Relaxed structures: P63/mmc AlTi4N3(0001) on Pm-3m AuZn(110)

11 cells of AlTi4N3(0001) on 6 of AuZn(110), with [5-4-10] along [1-12]; the film is strained by +2.7% and −3.6% in the plane and +0.5% along its normal. The learned potential PET-MAD placed the film on the substrate, for up to three pairs of terminations. DFT then relaxed up to 6 Å on each side of the interface, with the rest of the substrate held and the rest of the film rigid, and the same atoms of each slab alone.

The interface (11 Al, 36 Au, 33 N, 44 Ti and 36 Zn atoms), relaxed in r2SCAN+rVV10:
160
Lattice="6.2797 4.4404 0 -6.2797 8.8809 0 0 0 36" pbc="T T F"
Zn -1.573 4.438 6.576
Zn 1.567 4.438 6.576
Zn 4.707 4.438 6.576
Zn -4.712 8.879 6.576
Zn -1.573 8.879 6.576
Zn 1.567 8.879 6.576
Au -0.004 2.216 6.665
Au 3.136 2.217 6.665
Au -3.144 6.657 6.665
Au -0.004 6.657 6.665
Au 3.136 6.657 6.665
Au -0.004 11.097 6.665
Zn 1.567 2.22 8.848
Zn -1.573 6.661 8.848
Zn 1.567 6.661 8.848
Zn 4.707 6.661 8.848
Zn -1.573 11.101 8.848
Zn 1.567 11.101 8.848
Au 0 4.438 8.882
Au 3.14 4.438 8.882
Au -3.14 8.879 8.882
Au 0 8.879 8.882
Au 3.14 8.879 8.882
Au 0 13.319 8.882
Au 0 2.22 11.066
Au 3.14 2.22 11.066
Zn -1.57 4.44 11.066
Zn 1.57 4.44 11.066
Zn 4.71 4.44 11.066
Au -3.14 6.661 11.066
Au 0 6.661 11.066
Au 3.14 6.661 11.066
Zn -4.71 8.881 11.066
Zn -1.57 8.881 11.066
Zn 1.57 8.881 11.066
Au 0 11.101 11.066
Zn -4.649 6.735 13.243
Zn 1.514 6.704 13.248
Zn -1.548 11.169 13.231
Au -0.009 0.068 13.307
Zn -1.578 2.275 13.252
Zn 1.579 2.278 13.292
Au -0.031 4.48 13.309
Au 3.139 4.499 13.315
Zn -1.564 6.711 13.279
Au -3.084 8.945 13.287
Au 3.104 8.914 13.382
Au 0.063 8.961 13.377
Au 3.072 6.673 15.376
Au -3.023 11.133 15.449
Au 0.068 11.231 15.364
Au -0.052 2.328 15.473
Zn 1.569 4.424 15.527
Au -0.011 6.63 15.503
Au -3.146 6.776 15.498
Zn -4.669 9.037 15.465
Zn -1.68 4.515 15.612
Zn 4.718 4.534 15.594
Zn -1.468 8.892 15.558
Zn 1.548 8.925 15.827
Zn 1.682 2.356 17.713
Au -5.866 8.506 17.749
Au -3.032 9.12 17.741
Zn -1.911 11.815 17.748
Zn -1.111 1.716 17.796
Au -0.112 4.311 17.794
Au 2.773 5.022 17.807
Zn -1.66 6.638 17.805
Au 3.28 8.094 17.836
Au -0.236 9.769 17.789
Zn -4.166 6.401 17.873
Zn 0.864 7.039 17.914
Ti 1.176 0.906 20.038
Ti 4.615 4.545 20.029
Ti -1.092 2.979 20.103
Ti 1.751 3.759 20.061
Ti -3.397 4.988 20.087
Ti -0.518 5.789 20.092
Ti 2.353 6.589 20.096
Ti -2.863 7.728 20.073
Ti 0.012 8.53 20.084
Ti -2.271 10.558 20.063
Ti 0.556 11.387 20.065
N 0.589 2.529 21.184
N 3.436 3.329 21.17
N -1.713 4.577 21.191
N 1.167 5.369 21.189
N 4.03 6.166 21.191
N -4.019 6.57 21.238
N -1.155 7.376 21.227
N 1.717 8.199 21.198
N -3.44 9.38 21.199
N -0.583 10.183 21.201
N 0.002 13.025 21.187
Ti -0.585 1.316 22.4
Ti 2.265 2.124 22.403
Ti -0.011 4.155 22.416
Ti 2.849 4.949 22.402
Ti -2.292 6.155 22.43
Ti 0.57 6.964 22.428
Ti 3.417 7.785 22.42
Ti -4.594 8.181 22.407
Ti -1.743 8.986 22.414
Ti 1.113 9.792 22.414
Ti -1.166 11.809 22.401
N 1.121 0.91 23.675
N -1.156 2.927 23.677
N 1.697 3.735 23.671
N 4.549 4.541 23.671
N -3.452 4.945 23.682
N -0.591 5.754 23.685
N 2.27 6.56 23.678
N -2.885 7.774 23.682
N -0.026 8.579 23.68
N -2.309 10.598 23.675
N 0.54 11.405 23.677
Ti 0.539 2.522 24.929
Ti 3.393 3.329 24.929
Ti -1.745 4.54 24.929
Ti 1.11 5.347 24.929
Ti 3.964 6.155 24.929
Ti -4.028 6.558 24.929
Ti -1.174 7.366 24.929
Ti 1.681 8.173 24.929
Ti -3.457 9.384 24.929
Ti -0.603 10.191 24.929
Ti -0.032 13.017 24.929
N -0.615 1.306 26.132
N 2.239 2.113 26.132
N -0.044 4.131 26.132
N 2.81 4.939 26.132
N -2.328 6.15 26.132
N 0.527 6.957 26.132
N 3.381 7.765 26.132
N -4.611 8.168 26.132
N -1.757 8.976 26.132
N 1.098 9.783 26.132
N -1.186 11.801 26.132
Ti 1.083 0.898 27.287
Ti -1.201 2.917 27.287
Ti 1.654 3.724 27.287
Ti 4.508 4.531 27.287
Ti -3.484 4.935 27.287
Ti -0.63 5.742 27.287
Ti 2.224 6.55 27.287
Ti -2.914 7.761 27.287
Ti -0.059 8.568 27.287
Ti -2.343 10.586 27.287
Ti 0.512 11.394 27.287
Al 0.468 2.507 29.515
Al 3.322 3.314 29.515
Al -1.816 4.525 29.515
Al 1.039 5.333 29.515
Al 3.893 6.14 29.515
Al -4.099 6.544 29.515
Al -1.245 7.351 29.515
Al 1.61 8.158 29.515
Al -3.529 9.369 29.515
Al -0.674 10.177 29.515
Al -0.103 13.002 29.515

The strained slab of P63/mmc AlTi4N3(0001) alone (11 Al, 33 N and 44 Ti atoms), relaxed in r2SCAN+rVV10:
88
Lattice="6.2797 4.4404 0 -6.2797 8.8809 0 0 0 23.04" pbc="T T F"
Ti 1.147 0.923 6.809
Ti -1.136 2.942 6.809
Ti 1.718 3.749 6.809
Ti 4.572 4.556 6.809
Ti -3.42 4.96 6.809
Ti -0.566 5.767 6.809
Ti 2.289 6.575 6.809
Ti -2.849 7.786 6.809
Ti 0.005 8.593 6.809
Ti -2.278 10.611 6.809
Ti 0.576 11.419 6.809
N 0.571 2.534 7.932
N 3.425 3.341 7.932
N -1.713 4.552 7.932
N 1.142 5.36 7.932
N 3.996 6.167 7.932
N -3.996 6.571 7.932
N -1.142 7.378 7.932
N 1.712 8.185 7.932
N -3.425 9.396 7.932
N -0.571 10.204 7.932
N 0 13.029 7.932
Ti -0.584 1.317 9.141
Ti 2.271 2.125 9.141
Ti -0.013 4.143 9.141
Ti 2.842 4.95 9.141
Ti -2.296 6.161 9.141
Ti 0.558 6.969 9.141
Ti 3.413 7.776 9.141
Ti -4.58 8.18 9.141
Ti -1.725 8.987 9.141
Ti 1.129 9.794 9.141
Ti -1.154 11.813 9.141
N 1.122 0.91 10.412
N -1.161 2.928 10.412
N 1.693 3.735 10.412
N 4.548 4.543 10.412
N -3.445 4.947 10.412
N -0.591 5.754 10.412
N 2.264 6.561 10.412
N -2.874 7.772 10.412
N -0.02 8.58 10.412
N -2.303 10.598 10.412
N 0.551 11.405 10.412
Ti 0.543 2.521 11.662
Ti 3.397 3.329 11.662
Ti -1.741 4.54 11.662
Ti 1.114 5.347 11.662
Ti 3.968 6.154 11.662
Ti -4.024 6.558 11.662
Ti -1.17 7.365 11.662
Ti 1.684 8.173 11.662
Ti -3.454 9.384 11.662
Ti -0.599 10.191 11.662
Ti -0.028 13.017 11.662
N -0.611 1.306 12.865
N 2.243 2.113 12.865
N -0.04 4.131 12.865
N 2.814 4.939 12.865
N -2.324 6.15 12.865
N 0.531 6.957 12.865
N 3.385 7.764 12.865
N -4.607 8.168 12.865
N -1.753 8.975 12.865
N 1.101 9.783 12.865
N -1.182 11.801 12.865
Ti 1.087 0.898 14.02
Ti -1.197 2.916 14.02
Ti 1.658 3.724 14.02
Ti 4.512 4.531 14.02
Ti -3.481 4.935 14.02
Ti -0.626 5.742 14.02
Ti 2.228 6.55 14.02
Ti -2.91 7.76 14.02
Ti -0.055 8.568 14.02
Ti -2.339 10.586 14.02
Ti 0.516 11.394 14.02
Al 0.472 2.507 16.248
Al 3.326 3.314 16.248
Al -1.812 4.525 16.248
Al 1.043 5.332 16.248
Al 3.897 6.14 16.248
Al -4.096 6.543 16.248
Al -1.241 7.351 16.248
Al 1.613 8.158 16.248
Al -3.525 9.369 16.248
Al -0.67 10.177 16.248
Al -0.099 13.002 16.248
